Relaxed crystal structures

Sc2Nb3Cu (P4/mmm), relaxed in r2SCAN:
{"group": "P4/mmm", "cell": {"a": 3.329, "c": 10.073}, "sites": [["Cu", "1a", 0, 0, 0], ["Sc", "2h", 0.5, 0.5, 0.1572], ["Nb", "2g", 0, 0, 0.3491], ["Nb", "1d", 0.5, 0.5, 0.5]]}

ScZr2 (Immm), relaxed in r2SCAN:
{"group": "Immm", "cell": {"a": 3.24, "b": 9.756, "c": 4.479}, "sites": [["Sc", "2a", 0, 0, 0], ["Zr", "4g", 0, 0.3288, 0]]}

ScTi2 (P6/mmm), relaxed in r2SCAN:
{"group": "P6/mmm", "cell": {"a": 4.754, "c": 2.981}, "sites": [["Sc", "1a", 0, 0, 0], ["Ti", "2d", "1/3", "2/3", 0.5]]}

ScZr2 (P63/mmc), relaxed in r2SCAN:
{"group": "P6_3/mmc", "cell": {"a": 3.243, "c": 15.619}, "sites": [["Sc", "2b", 0, 0, 0.25], ["Zr", "4f", "1/3", "2/3", 0.0812]]}

ScZr2 (R-3m), relaxed in r2SCAN:
{"group": "R-3m", "cell": {"a": 3.257, "c": 23.411}, "sites": [["Sc", "3a", 0, 0, 0], ["Zr", "6c", 0, 0, 0.2203]]}

ScZr2 (Cmcm), relaxed in r2SCAN:
{"group": "Cmcm", "cell": {"a": 9.824, "b": 5.609, "c": 10.334}, "sites": [["Sc", "4a", 0, 0, 0], ["Zr", "8e", 0.3293, 0, 0], ["Sc", "4c", 0, 0.3372, 0.25], ["Zr", "8g", 0.3321, 0.3366, 0.25]]}

ScZr2 (P6/mmm), relaxed in PBEsol:
{"group": "P6/mmm", "cell": {"a": 4.952, "c": 3.124}, "sites": [["Sc", "1a", 0, 0, 0], ["Zr", "2d", "1/3", "2/3", 0.5]]}

ScZrTi (P-6m2), relaxed in r2SCAN:
{"group": "P-6m2", "cell": {"a": 4.874, "c": 3.094}, "sites": [["Sc", "1a", 0, 0, 0], ["Ti", "1d", "1/3", "2/3", 0.5], ["Zr", "1f", "2/3", "1/3", 0.5]]}

ScZr2 (R-3m), relaxed in r2SCAN:
{"group": "R-3m", "cell": {"a": 3.253, "c": 46.593}, "sites": [["Sc", "6c", 0, 0, 0.0833], ["Zr", "6c", 0, 0, 0.306], ["Zr", "6c", 0, 0, 0.1938]]}

ScZr2 (Cmcm), relaxed in r2SCAN:
{"group": "Cmcm", "cell": {"a": 9.845, "b": 5.637, "c": 5.123}, "sites": [["Sc", "4c", 0, 0.1703, 0.25], ["Zr", "8g", 0.1685, 0.6657, 0.25]]}
